Relaxed structures from a DFT study of an adatom of Se on free-standing monolayer 1T-ZrSe2

They can include metastable forms and reference structures, such as a clean host or a free molecule. Learned potentials proposed many of the starting structures, and made any amorphous part.

A slab (Se73Zr36, charge +1, net moment 1 μB), relaxed in r2SCAN+rVV10:
109
Lattice="22.7573 0 0 -11.3786 19.7084 0 0 0 19" pbc="T T F"
Se -1.896 14.234 7.046
Se 9.478 1.121 7.081
Se 13.283 1.104 7.074
Se 17.098 1.086 7.147
Se 5.702 1.166 7.137
Se 7.558 4.388 7.15
Se 11.37 4.392 7.098
Se 15.185 4.372 7.095
Se 18.986 4.359 7.145
Se -1.877 7.642 7.104
Se 1.888 7.647 7.138
Se 5.678 7.66 7.144
Se 9.469 7.672 7.126
Se 13.26 7.666 7.098
Se 17.063 7.654 7.073
Se -3.791 10.942 7.054
Se 0.009 10.941 7.074
Se 3.794 10.949 7.108
Se 15.147 10.94 7.081
Se 7.584 10.961 7.144
Se 1.908 14.231 7.074
Se 5.7 14.25 7.138
Se 13.219 14.189 7.138
Se -5.711 14.25 7.086
Se -3.818 17.529 7.086
Se 0.008 17.521 7.055
Se 3.823 17.514 7.105
Se 0.019 4.343 7.217
Se 3.759 4.356 7.227
Se 11.357 10.969 7.15
Se 9.487 14.276 7.227
Se 7.628 17.521 7.218
Se -7.664 17.564 7.264
Se 21.015 1.007 7.449
Se 1.755 1.011 7.496
Se 11.382 17.684 7.496
Zr 11.408 0 8.619
Zr 13.278 3.284 8.649
Zr 15.174 6.567 8.649
Zr -5.675 9.829 8.618
Zr -1.898 9.858 8.635
Zr -3.785 13.141 8.609
Zr 0.004 13.137 8.625
Zr -1.894 16.416 8.609
Zr 1.893 16.424 8.635
Zr 3.928 0.128 8.696
Zr 9.496 3.295 8.681
Zr 17.059 3.29 8.702
Zr -3.783 6.559 8.661
Zr -0.018 6.571 8.729
Zr 3.771 6.584 8.715
Zr 7.588 6.591 8.703
Zr 11.385 6.566 8.68
Zr 9.465 9.842 8.704
Zr 13.273 9.837 8.681
Zr 1.889 9.857 8.67
Zr 5.673 9.864 8.685
Zr -7.549 13.083 8.666
Zr 3.787 13.144 8.67
Zr 7.562 13.151 8.714
Zr 13.232 16.243 8.697
Zr -5.693 16.425 8.695
Zr 5.68 16.438 8.729
Zr -3.726 19.705 8.665
Zr 3.808 19.705 8.663
Zr 18.972 0.019 8.775
Zr 20.848 3.27 8.772
Zr 5.716 3.352 8.79
Zr 11.334 13.082 8.79
Zr 1.882 3.301 8.857
Zr 9.462 16.429 8.856
Zr -11.331 19.683 9.445
Se 11.39 2.178 10.215
Se 15.144 2.191 10.235
Se 13.28 5.472 10.224
Se 17.053 5.499 10.235
Se -3.804 8.787 10.206
Se -0.019 8.799 10.242
Se 15.188 8.756 10.215
Se -5.664 12.031 10.203
Se -1.904 12.054 10.189
Se 1.87 12.059 10.222
Se -3.764 15.312 10.202
Se -0.013 15.33 10.189
Se 3.749 15.325 10.242
Se -1.873 18.598 10.203
Se 1.867 18.609 10.207
Se 7.63 2.181 10.262
Se 18.903 2.226 10.327
Se 5.693 5.518 10.309
Se 9.491 5.477 10.251
Se -1.939 5.551 10.293
Se 1.897 5.553 10.338
Se 3.775 8.791 10.262
Se 7.571 8.767 10.271
Se 11.38 8.75 10.252
Se 5.654 12.044 10.262
Se 9.447 12.019 10.309
Se 13.305 12.01 10.262
Se -7.541 15.25 10.258
Se 7.519 15.289 10.338
Se -5.599 18.615 10.257
Se 5.604 18.612 10.294
Se 3.847 2.191 10.374
Se 11.405 15.281 10.374
Se -0.059 2.46 10.506
Se -9.057 18.369 10.487
Se 9.225 18.529 10.506
Se -10.59 19.264 11.954

A slab (Se73Zr36, charge +1, net moment 1 μB), relaxed in HSE06:
109
Lattice="22.7534 0 0 -11.3767 19.705 0 0 0 19" pbc="T T F"
Se 17.037 1.153 7.245
Se 5.695 7.645 7.212
Se 9.487 7.647 7.238
Se -1.892 7.658 7.201
Se 1.897 7.651 7.201
Se 13.266 7.653 7.238
Se 17.055 7.657 7.219
Se 3.801 10.949 7.181
Se 7.599 10.927 7.212
Se 15.158 10.944 7.223
Se -3.796 10.956 7.186
Se 0.002 10.956 7.172
Se -1.899 14.248 7.187
Se 1.906 14.248 7.18
Se 5.711 14.248 7.214
Se 9.515 14.17 7.237
Se -5.701 14.253 7.222
Se -3.814 17.535 7.245
Se 0.001 17.535 7.217
Se 3.818 17.542 7.242
Se 5.67 1.1 7.293
Se 9.47 1.099 7.254
Se 13.282 1.106 7.255
Se 0 4.356 7.269
Se 3.785 4.355 7.271
Se 7.574 4.361 7.26
Se 11.375 4.372 7.259
Se 15.167 4.377 7.265
Se 18.958 4.37 7.272
Se 11.381 10.941 7.25
Se 13.257 14.219 7.274
Se -7.627 17.544 7.316
Se 7.664 17.561 7.365
Se 1.778 1.028 7.491
Se 20.967 1.03 7.486
Se 11.362 17.647 7.519
Zr -1.889 9.866 8.741
Zr 1.895 9.862 8.736
Zr 0 13.139 8.738
Zr 3.785 13.138 8.74
Zr 11.356 0.002 8.798
Zr 18.825 0.147 8.76
Zr 9.481 3.286 8.826
Zr 13.259 3.294 8.837
Zr -3.779 6.598 8.774
Zr 0.005 6.588 8.783
Zr 3.783 6.575 8.78
Zr 7.584 6.566 8.798
Zr 11.37 6.56 8.82
Zr 15.16 6.589 8.803
Zr 5.675 9.831 8.751
Zr 9.475 9.822 8.805
Zr 13.286 9.827 8.801
Zr -5.675 9.856 8.755
Zr -7.551 13.122 8.791
Zr -3.783 13.142 8.752
Zr 7.544 13.077 8.788
Zr 9.512 16.228 8.783
Zr 13.279 16.347 8.837
Zr -5.682 16.422 8.821
Zr -1.892 16.417 8.765
Zr 1.9 16.412 8.757
Zr 5.699 16.419 8.808
Zr -3.787 19.699 8.839
Zr 3.729 19.701 8.843
Zr 3.823 0.048 8.857
Zr -1.903 3.33 8.854
Zr 1.908 3.311 8.867
Zr 5.701 3.309 8.865
Zr 17.033 3.363 8.876
Zr 11.404 13.046 8.874
Zr -0.013 0.039 9.303
Se -3.778 8.787 10.325
Se 0.003 8.791 10.316
Se 3.782 8.78 10.323
Se 7.563 8.758 10.349
Se -5.66 12.036 10.335
Se 1.896 12.049 10.301
Se 5.661 12.028 10.329
Se -1.884 12.05 10.307
Se -3.772 15.313 10.341
Se 0.007 15.319 10.316
Se 3.785 15.313 10.331
Se 3.813 2.216 10.435
Se 7.595 2.189 10.397
Se 11.37 2.179 10.382
Se 15.152 2.196 10.395
Se 18.928 2.214 10.419
Se -1.902 5.541 10.375
Se 1.9 5.54 10.379
Se 5.681 5.506 10.376
Se 9.473 5.479 10.377
Se 13.277 5.487 10.38
Se 17.074 5.525 10.386
Se 11.38 8.752 10.368
Se 15.19 8.769 10.356
Se 9.458 12.007 10.372
Se 13.308 12.012 10.386
Se -7.552 15.278 10.388
Se 7.563 15.252 10.362
Se 11.373 15.273 10.423
Se -5.659 18.597 10.407
Se -1.881 18.59 10.367
Se 1.887 18.588 10.368
Se 5.688 18.624 10.373
Se -0.003 2.419 10.525
Se 9.156 18.371 10.636
Se -9.262 18.461 10.572
Se 11.052 18.972 11.828

A slab (Se73Zr36), relaxed in HSE06:
109
Lattice="22.7534 0 0 -11.3767 19.705 0 0 0 19" pbc="T T F"
Se 11.376 4.392 7.439
Se 9.467 1.082 7.452
Se 13.286 1.082 7.451
Se 7.591 4.391 7.489
Se 15.161 4.392 7.485
Se 5.654 7.655 7.549
Se 9.471 7.687 7.476
Se 13.281 7.688 7.474
Se 17.098 7.657 7.546
Se -3.776 10.929 7.532
Se 0.001 10.904 7.543
Se 3.776 10.929 7.533
Se 7.575 10.968 7.517
Se 11.376 10.992 7.51
Se 15.178 10.968 7.516
Se -5.698 14.246 7.537
Se -1.897 14.202 7.493
Se 1.899 14.202 7.493
Se 5.699 14.246 7.538
Se -3.82 17.494 7.507
Se 0.001 17.487 7.454
Se 3.822 17.493 7.506
Se 5.633 1.073 7.582
Se 17.121 1.071 7.58
Se 9.485 14.291 7.595
Se 13.268 14.291 7.595
Se -7.62 17.558 7.649
Se 3.799 4.367 7.662
Se 18.953 4.369 7.656
Se -1.862 7.598 7.651
Se 1.863 7.597 7.652
Se 7.621 17.558 7.65
Se 0.001 4.241 7.948
Se 11.377 17.735 7.903
Se 1.755 1.083 7.972
Se 21 1.082 7.97
Zr 9.504 3.283 9.008
Zr 13.246 3.283 9.006
Zr 11.377 6.584 9.015
Zr -1.896 16.41 9.03
Zr 1.897 16.41 9.031
Zr -3.77 19.687 9.048
Zr 0.002 19.689 8.99
Zr 3.774 19.688 9.046
Zr 5.776 3.285 9.106
Zr 16.974 3.287 9.099
Zr 7.609 6.587 9.067
Zr 15.144 6.588 9.063
Zr -1.893 9.849 9.121
Zr 1.894 9.849 9.122
Zr 5.71 9.882 9.081
Zr 9.484 9.871 9.055
Zr 13.269 9.871 9.054
Zr 17.043 9.883 9.079
Zr -3.792 13.132 9.076
Zr 0.001 13.135 9.069
Zr 3.793 13.132 9.078
Zr 11.377 13.149 9.12
Zr -7.597 13.17 9.109
Zr 7.597 13.17 9.11
Zr -5.69 16.405 9.134
Zr 5.691 16.407 9.135
Zr 3.836 6.623 9.209
Zr 18.918 6.625 9.205
Zr 9.521 16.457 9.235
Zr 13.233 16.457 9.234
Zr 2.083 3.332 9.337
Zr 20.665 3.333 9.33
Zr 0 6.56 9.315
Zr -7.547 19.676 9.262
Zr 7.552 19.678 9.262
Zr 0.003 0.187 9.882
Se 7.68 2.171 10.623
Se 11.378 2.171 10.568
Se 15.077 2.173 10.62
Se 9.511 5.466 10.588
Se 13.243 5.466 10.587
Se 11.377 8.749 10.6
Se 7.607 8.767 10.629
Se 15.146 8.767 10.627
Se -5.675 12.037 10.65
Se -1.893 12.058 10.649
Se 1.893 12.058 10.65
Se -3.749 15.316 10.64
Se 0 15.327 10.606
Se 3.751 15.316 10.641
Se -1.863 18.598 10.589
Se 1.864 18.599 10.589
Se 5.775 5.486 10.678
Se 16.977 5.486 10.673
Se -3.818 8.806 10.702
Se 0 8.825 10.747
Se 3.818 8.807 10.704
Se 5.675 12.038 10.651
Se 9.478 12.024 10.655
Se 13.276 12.024 10.655
Se -7.527 15.279 10.718
Se 7.528 15.28 10.719
Se -5.578 18.582 10.713
Se 5.579 18.584 10.712
Se 4.066 2.178 10.817
Se 18.69 2.181 10.814
Se -1.972 5.559 10.84
Se 1.969 5.561 10.844
Se 11.377 15.273 10.77
Se -9.304 18.473 10.947
Se 9.305 18.474 10.947
Se -1.173 2.028 11.556
Se 1.179 2.026 11.561

A slab (Se73Zr36, charge -1, net moment 1 μB), relaxed in r2SCAN+rVV10:
109
Lattice="22.7573 0 0 -11.3786 19.7084 0 0 0 19" pbc="T T F"
Se 11.377 4.391 7.434
Se 9.469 1.076 7.461
Se 13.286 1.076 7.46
Se 7.591 4.391 7.488
Se 15.165 4.391 7.485
Se 9.472 7.691 7.476
Se 13.284 7.691 7.475
Se -3.775 10.934 7.549
Se 7.573 10.971 7.522
Se 11.378 10.996 7.517
Se 15.183 10.972 7.522
Se -1.9 14.204 7.52
Se 1.898 14.204 7.519
Se -3.82 17.493 7.52
Se -0.001 17.485 7.475
Se 3.818 17.493 7.517
Se 5.633 1.07 7.588
Se 17.124 1.069 7.584
Se 3.798 4.37 7.647
Se 18.959 4.369 7.643
Se 5.656 7.659 7.553
Se 17.101 7.66 7.55
Se 0 10.91 7.558
Se 3.774 10.932 7.55
Se -5.696 14.246 7.556
Se 5.694 14.244 7.554
Se 9.486 14.291 7.605
Se 13.27 14.293 7.606
Se -1.861 7.604 7.657
Se 1.862 7.603 7.659
Se -7.621 17.555 7.658
Se 7.62 17.554 7.654
Se 0.002 4.247 7.949
Se 11.378 17.73 7.893
Se 1.765 1.086 7.966
Se 20.992 1.083 7.96
Zr 9.505 3.285 9.014
Zr 13.252 3.285 9.012
Zr 11.379 6.583 9.018
Zr -0.001 19.695 9.009
Zr 5.775 3.291 9.109
Zr 16.983 3.29 9.106
Zr 7.608 6.589 9.068
Zr 15.149 6.589 9.065
Zr -1.896 9.847 9.143
Zr 1.894 9.847 9.144
Zr -5.705 9.878 9.095
Zr 5.704 9.878 9.097
Zr 9.485 9.87 9.064
Zr 13.272 9.87 9.063
Zr -3.793 13.134 9.105
Zr -0.001 13.131 9.099
Zr 3.792 13.133 9.104
Zr 11.378 13.149 9.133
Zr -7.598 13.166 9.126
Zr 7.596 13.165 9.125
Zr -1.897 16.411 9.061
Zr 1.896 16.411 9.059
Zr -3.774 19.69 9.064
Zr 3.773 19.69 9.061
Zr 3.833 6.616 9.215
Zr 18.925 6.614 9.211
Zr -5.694 16.41 9.155
Zr 5.692 16.409 9.151
Zr 9.52 16.458 9.241
Zr 13.235 16.459 9.244
Zr 2.085 3.339 9.341
Zr 20.676 3.337 9.333
Zr 0 6.562 9.321
Zr -7.554 19.685 9.267
Zr 7.553 19.683 9.263
Zr -0.002 0.194 9.871
Se 7.677 2.177 10.639
Se 11.378 2.174 10.582
Se 15.079 2.177 10.636
Se 9.512 5.468 10.595
Se 13.246 5.468 10.593
Se 11.379 8.748 10.617
Se 7.61 8.763 10.642
Se 15.147 8.762 10.64
Se 0 15.332 10.644
Se -1.865 18.608 10.614
Se 1.865 18.608 10.612
Se 5.778 5.488 10.687
Se 16.98 5.487 10.684
Se -3.821 8.802 10.726
Se 3.82 8.803 10.729
Se -5.682 12.037 10.673
Se 5.681 12.038 10.674
Se 9.481 12.024 10.672
Se 13.276 12.024 10.672
Se -1.895 12.058 10.68
Se 1.894 12.058 10.68
Se -7.534 15.285 10.742
Se -3.755 15.319 10.672
Se 3.754 15.319 10.67
Se 7.532 15.285 10.74
Se -5.586 18.591 10.73
Se 5.585 18.591 10.727
Se 4.068 2.181 10.83
Se 18.692 2.18 10.824
Se -0.001 8.818 10.771
Se 11.377 15.278 10.785
Se -1.972 5.56 10.853
Se 1.97 5.562 10.857
Se -9.319 18.486 10.956
Se 9.314 18.483 10.954
Se 1.185 2.038 11.566
Se 21.574 2.034 11.559

A slab (Se73Zr36, charge -1, net moment 1 μB), relaxed in r2SCAN+rVV10:
109
Lattice="22.7573 0 0 -11.3786 19.7084 0 0 0 19" pbc="T T F"
Se 7.597 10.942 7.432
Se 9.458 1.091 7.536
Se 13.289 1.098 7.539
Se 7.564 4.356 7.55
Se 11.391 4.361 7.515
Se 9.5 7.644 7.475
Se 13.314 7.642 7.511
Se 5.703 7.662 7.488
Se -3.785 10.936 7.539
Se -0.031 10.936 7.506
Se 3.775 10.944 7.454
Se 11.405 10.943 7.472
Se 15.196 10.947 7.511
Se -1.922 14.246 7.497
Se 1.871 14.248 7.457
Se 9.491 14.223 7.481
Se -5.696 14.259 7.532
Se 5.683 14.252 7.45
Se 13.286 14.266 7.543
Se -3.828 17.541 7.54
Se -0.023 17.537 7.497
Se 3.788 17.554 7.502
Se 17.119 1.108 7.645
Se 3.785 4.388 7.647
Se 15.226 4.356 7.596
Se -1.879 7.614 7.648
Se 1.85 7.625 7.583
Se 17.117 7.63 7.596
Se 11.369 17.524 7.64
Se -7.622 17.583 7.648
Se 7.596 17.58 7.576
Se 5.617 1.099 7.651
Se 1.784 1.163 7.947
Se 19.152 4.273 7.888
Se 20.92 1.212 7.957
Se -0.07 4.272 7.961
Zr 9.494 9.848 9.018
Zr 5.701 9.874 9.012
Zr -0.009 13.145 9.039
Zr 3.782 13.146 8.998
Zr 7.575 13.12 9.008
Zr 1.887 16.43 9.038
Zr 5.666 16.417 9.049
Zr 7.579 0.003 9.13
Zr 11.375 0.003 9.086
Zr 15.162 0.011 9.138
Zr 9.508 3.286 9.088
Zr 13.301 3.282 9.114
Zr 3.839 6.638 9.109
Zr 7.613 6.579 9.067
Zr 11.394 6.565 9.06
Zr 15.181 6.565 9.124
Zr -5.672 9.834 9.112
Zr 13.288 9.845 9.057
Zr -1.91 9.859 9.141
Zr 1.891 9.879 9.055
Zr -7.574 13.117 9.083
Zr -3.797 13.142 9.084
Zr 11.385 13.112 9.06
Zr -5.695 16.429 9.127
Zr -1.903 16.428 9.075
Zr 9.448 16.351 9.1
Zr 5.745 3.297 9.213
Zr 17.116 3.302 9.233
Zr 18.975 6.52 9.234
Zr 13.293 16.371 9.205
Zr 3.787 0.004 9.315
Zr 2.033 3.419 9.344
Zr -0.006 6.61 9.262
Zr 11.332 19.526 9.339
Zr 7.548 19.695 9.256
Zr -1.729 3.188 9.866
Se 9.499 5.491 10.638
Se 3.827 8.848 10.635
Se 7.596 8.789 10.595
Se 11.372 8.765 10.613
Se 9.463 12.024 10.591
Se 13.27 12.024 10.633
Se 1.905 12.078 10.599
Se 5.675 12.055 10.575
Se 0.003 15.329 10.62
Se 3.77 15.307 10.597
Se 7.528 15.258 10.628
Se 7.641 2.188 10.72
Se 11.371 2.182 10.66
Se 15.108 2.165 10.728
Se 5.746 5.543 10.687
Se 13.259 5.482 10.664
Se -3.804 8.829 10.729
Se 15.158 8.772 10.662
Se 0.031 8.865 10.72
Se -5.687 12.056 10.657
Se -1.885 12.085 10.652
Se 11.348 15.248 10.679
Se -7.558 15.283 10.714
Se -3.776 15.323 10.659
Se 5.615 18.534 10.716
Se -1.883 18.602 10.66
Se 1.868 18.584 10.651
Se 17.024 5.5 10.776
Se 2.025 5.719 10.829
Se 9.335 18.381 10.821
Se -5.633 18.581 10.759
Se 18.769 2.109 10.946
Se 3.909 2.207 10.855
Se -1.925 5.684 10.948
Se -9.44 18.503 10.851
Se 22.031 1.241 11.564
Se 0.456 3.291 11.568

A slab (Se73Zr36, charge -1, net moment 1 μB), relaxed in r2SCAN+rVV10:
109
Lattice="22.7573 0 0 -11.3786 19.7084 0 0 0 19" pbc="T T F"
Se 5.659 1.08 7.129
Se 9.473 1.097 7.064
Se 13.277 1.116 7.086
Se 3.763 4.362 7.129
Se 7.573 4.374 7.076
Se 11.39 4.392 7.087
Se -1.895 7.648 7.14
Se 1.874 7.644 7.101
Se 5.686 7.657 7.065
Se 9.497 7.671 7.088
Se 13.29 7.675 7.123
Se -3.798 10.948 7.115
Se -0.009 10.941 7.076
Se 3.79 10.946 7.06
Se 7.604 10.942 7.089
Se -5.705 14.245 7.142
Se -1.909 14.231 7.076
Se 1.901 14.237 7.05
Se 5.716 14.256 7.104
Se -3.823 17.51 7.102
Se -0.005 17.519 7.059
Se 3.825 17.531 7.102
Se 17.054 1.158 7.152
Se -0.027 4.346 7.21
Se 15.197 4.39 7.154
Se 18.993 4.358 7.232
Se 17.076 7.662 7.151
Se 11.399 10.969 7.157
Se 15.171 10.961 7.153
Se 9.529 14.191 7.155
Se 13.269 14.271 7.236
Se -7.63 17.512 7.213
Se 7.668 17.566 7.3
Se 1.735 1.003 7.438
Se 20.989 1.016 7.5
Se 11.375 17.669 7.503
Zr 11.36 0.007 8.621
Zr 9.483 3.288 8.631
Zr 7.588 6.57 8.633
Zr 5.685 9.836 8.624
Zr 1.905 9.861 8.636
Zr 0.003 13.142 8.626
Zr 3.794 13.145 8.621
Zr -1.887 16.429 8.636
Zr 1.902 16.424 8.619
Zr 7.577 0.002 8.656
Zr 15.115 0.002 8.686
Zr 18.832 0.14 8.738
Zr 5.699 3.291 8.674
Zr 13.261 3.297 8.679
Zr -3.777 6.586 8.726
Zr 0.019 6.574 8.726
Zr 3.789 6.563 8.657
Zr 11.375 6.568 8.675
Zr 15.163 6.59 8.714
Zr 9.484 9.838 8.682
Zr 13.288 9.838 8.716
Zr -5.677 9.863 8.697
Zr -1.887 9.86 8.673
Zr -7.565 13.146 8.73
Zr -3.784 13.146 8.674
Zr 7.558 13.091 8.689
Zr 9.536 16.241 8.74
Zr -5.677 16.44 8.729
Zr 5.701 16.431 8.72
Zr 3.784 0.02 8.759
Zr 1.908 3.268 8.759
Zr 17.035 3.352 8.795
Zr 11.42 13.078 8.8
Zr -1.883 3.305 8.857
Zr -9.458 16.426 8.863
Zr 11.324 19.677 9.437
Se 7.609 2.199 10.218
Se 11.362 2.185 10.211
Se 5.707 5.492 10.219
Se 9.475 5.471 10.216
Se 7.572 8.748 10.214
Se 0.021 8.799 10.24
Se 3.801 8.781 10.207
Se 5.659 12.023 10.218
Se -1.868 12.061 10.226
Se 1.903 12.053 10.194
Se -3.748 15.329 10.241
Se 0.011 15.332 10.193
Se 3.762 15.313 10.217
Se -1.874 18.612 10.206
Se 1.863 18.6 10.216
Se 3.858 2.229 10.307
Se 15.123 2.193 10.274
Se 1.938 5.546 10.286
Se 13.262 5.478 10.256
Se 17.063 5.522 10.323
Se -1.891 5.555 10.34
Se 11.375 8.746 10.258
Se -3.773 8.794 10.269
Se 15.188 8.769 10.282
Se -5.649 12.045 10.271
Se 9.459 12.002 10.278
Se 13.313 12.017 10.326
Se 7.536 15.238 10.288
Se -7.513 15.295 10.344
Se -5.606 18.616 10.287
Se 5.584 18.618 10.286
Se 18.915 2.212 10.393
Se 11.371 15.278 10.396
Se 0.064 2.46 10.498
Se 9.049 18.366 10.48
Se -9.215 18.536 10.5
Se 10.605 19.253 11.95

A slab (Se73Zr36, charge -2), relaxed in r2SCAN+rVV10:
109
Lattice="22.7573 0 0 -11.3786 19.7084 0 0 0 19" pbc="T T F"
Se 7.572 4.34 7.327
Se 11.392 4.34 7.327
Se 5.647 7.677 7.326
Se 9.482 7.667 7.257
Se 13.318 7.677 7.327
Se 7.556 10.984 7.326
Se 11.409 10.985 7.326
Se 9.482 1.03 7.422
Se 3.788 4.379 7.426
Se 15.176 4.38 7.427
Se 3.734 10.986 7.422
Se 15.23 10.986 7.422
Se 9.482 14.242 7.426
Se 5.615 1.029 7.51
Se 13.35 1.028 7.51
Se 1.799 7.638 7.509
Se 17.165 7.638 7.509
Se -3.756 10.951 7.521
Se -0.037 10.952 7.52
Se -1.897 14.237 7.519
Se -5.672 14.268 7.521
Se 1.878 14.269 7.52
Se 5.666 14.336 7.509
Se 13.298 14.336 7.51
Se -3.812 17.49 7.521
Se 0.019 17.49 7.52
Se -1.896 7.621 7.639
Se -7.625 17.544 7.639
Se 3.834 17.545 7.639
Se 1.703 0.977 7.853
Se 17.261 0.977 7.853
Se -0.202 4.276 7.853
Se 19.166 4.276 7.853
Se 7.577 17.749 7.853
Se 11.387 17.749 7.854
Se 20.86 1.098 8.212
Zr 7.583 6.571 8.826
Zr 11.38 6.571 8.826
Zr 9.482 9.86 8.826
Zr 9.482 3.285 8.892
Zr 5.687 9.858 8.891
Zr 13.277 9.858 8.892
Zr 7.576 0.002 9.034
Zr 11.389 0.003 9.034
Zr 1.907 3.296 9.029
Zr 5.686 3.284 8.972
Zr 13.278 3.285 8.971
Zr 17.057 3.294 9.03
Zr 3.788 6.571 8.97
Zr 15.175 6.571 8.971
Zr -5.684 9.848 9.034
Zr 1.891 9.849 9.033
Zr 7.584 13.146 8.97
Zr 11.38 13.146 8.971
Zr -7.59 13.15 9.035
Zr 3.797 13.152 9.034
Zr 9.481 16.412 9.029
Zr -1.898 9.83 9.136
Zr -3.795 13.143 9.089
Zr 0.002 13.141 9.088
Zr -5.717 16.443 9.137
Zr -1.897 16.428 9.089
Zr 1.921 16.442 9.136
Zr 3.755 0.034 9.226
Zr 15.209 0.034 9.226
Zr 0.006 6.528 9.226
Zr 18.957 6.525 9.226
Zr 5.733 16.444 9.227
Zr 13.23 16.443 9.227
Zr 19.077 0.068 9.958
Zr 22.645 0.068 9.958
Zr 20.861 3.158 9.957
Se 9.482 5.508 10.41
Se 7.612 8.747 10.41
Se 11.352 8.747 10.41
Se 7.63 2.233 10.525
Se 11.335 2.233 10.525
Se 5.756 5.517 10.479
Se 13.208 5.516 10.48
Se 3.85 8.78 10.524
Se 15.114 8.78 10.525
Se 5.702 11.988 10.524
Se 9.482 11.969 10.479
Se 13.262 11.988 10.525
Se -5.709 12.036 10.614
Se 1.916 12.036 10.613
Se -1.897 18.639 10.614
Se 3.936 2.262 10.66
Se 15.028 2.262 10.659
Se 2.03 5.567 10.658
Se 16.936 5.567 10.659
Se -3.834 8.824 10.692
Se 0.042 8.823 10.691
Se -1.896 12.065 10.662
Se 7.575 15.172 10.659
Se 11.39 15.172 10.66
Se -7.553 15.266 10.692
Se -3.776 15.322 10.662
Se -0.016 15.322 10.661
Se 3.761 15.265 10.691
Se -5.616 18.621 10.692
Se 1.823 18.621 10.692
Se -1.897 5.659 10.954
Se -9.325 18.526 10.954
Se 5.533 18.526 10.954
Se 0.533 2.502 11.062
Se 18.432 2.501 11.063
Se 9.482 18.001 11.062
Se 20.862 1.098 11.743

A slab (Se73Zr36, charge +2), relaxed in HSE06:
109
Lattice="22.7534 0 0 -11.3767 19.705 0 0 0 19" pbc="T T F"
Se -1.909 7.679 7.239
Se 1.893 7.679 7.231
Se 7.587 10.912 7.236
Se 11.375 10.87 7.243
Se 15.16 10.911 7.247
Se -3.803 10.967 7.24
Se -0.007 10.982 7.231
Se 3.791 10.969 7.23
Se 9.492 14.126 7.201
Se 13.256 14.126 7.206
Se 5.737 1.152 7.297
Se 17.007 1.158 7.308
Se -0.009 4.388 7.267
Se 3.814 4.381 7.293
Se 7.595 4.356 7.339
Se 18.926 4.383 7.308
Se 5.704 7.649 7.256
Se 9.487 7.613 7.288
Se 13.262 7.612 7.296
Se 17.04 7.648 7.273
Se -5.703 14.259 7.261
Se -1.905 14.267 7.26
Se 1.895 14.269 7.258
Se 5.694 14.264 7.257
Se -3.818 17.557 7.337
Se -0.004 17.552 7.329
Se 3.81 17.56 7.34
Se 1.794 1.053 7.449
Se 9.466 1.097 7.373
Se 13.279 1.1 7.378
Se 11.375 4.345 7.365
Se 15.15 4.359 7.354
Se -7.672 17.573 7.39
Se 7.665 17.579 7.398
Se 20.943 1.058 7.454
Se 11.372 17.629 7.475
Zr 9.525 16.196 8.726
Zr 13.225 16.201 8.727
Zr 3.931 0.162 8.768
Zr 18.81 0.167 8.778
Zr 1.91 3.368 8.839
Zr -3.785 6.613 8.82
Zr -0.004 6.615 8.801
Zr 3.775 6.612 8.803
Zr -5.674 9.843 8.802
Zr 5.664 9.842 8.786
Zr 9.464 9.802 8.829
Zr 13.281 9.802 8.836
Zr -1.895 9.881 8.792
Zr 1.886 9.883 8.783
Zr 11.373 12.984 8.827
Zr -7.544 13.07 8.809
Zr -3.789 13.147 8.809
Zr 3.782 13.149 8.801
Zr 7.534 13.069 8.8
Zr -0.004 13.151 8.819
Zr -1.907 16.41 8.85
Zr 11.371 0 8.923
Zr 9.484 3.292 8.95
Zr -1.921 3.37 8.85
Zr 5.718 3.374 8.939
Zr 11.371 6.549 8.901
Zr 7.589 6.583 8.863
Zr 15.154 6.584 8.88
Zr -5.719 16.415 8.861
Zr 1.901 16.411 8.851
Zr 5.714 16.418 8.864
Zr 13.258 3.292 8.961
Zr 17.023 3.377 8.956
Zr -3.745 19.696 8.959
Zr 3.733 19.696 8.965
Zr -0.008 0.131 9.177
Se 3.782 2.212 10.431
Se 18.963 2.212 10.444
Se -1.893 5.538 10.401
Se 1.889 5.536 10.391
Se 5.656 5.531 10.437
Se -3.782 8.789 10.378
Se -0.002 8.792 10.358
Se 3.776 8.787 10.364
Se 7.556 8.77 10.396
Se 11.369 8.761 10.414
Se 15.184 8.773 10.41
Se -5.682 12.036 10.38
Se 5.674 12.033 10.369
Se 9.46 12.002 10.376
Se 13.281 12.003 10.381
Se -1.902 12.056 10.371
Se 1.896 12.054 10.366
Se 11.372 15.209 10.371
Se -7.621 15.262 10.373
Se -3.818 15.321 10.404
Se -0.005 15.323 10.404
Se 3.809 15.318 10.402
Se 7.613 15.258 10.369
Se -5.779 18.635 10.433
Se 5.766 18.634 10.438
Se 7.567 2.201 10.489
Se 11.368 2.179 10.505
Se 15.174 2.199 10.5
Se -0.002 2.401 10.496
Se 9.461 5.498 10.467
Se 13.276 5.499 10.476
Se 17.087 5.532 10.455
Se -1.906 18.585 10.484
Se 1.894 18.584 10.486
Se -9.41 18.336 10.615
Se 9.404 18.334 10.609
Se 11.371 18.859 11.799
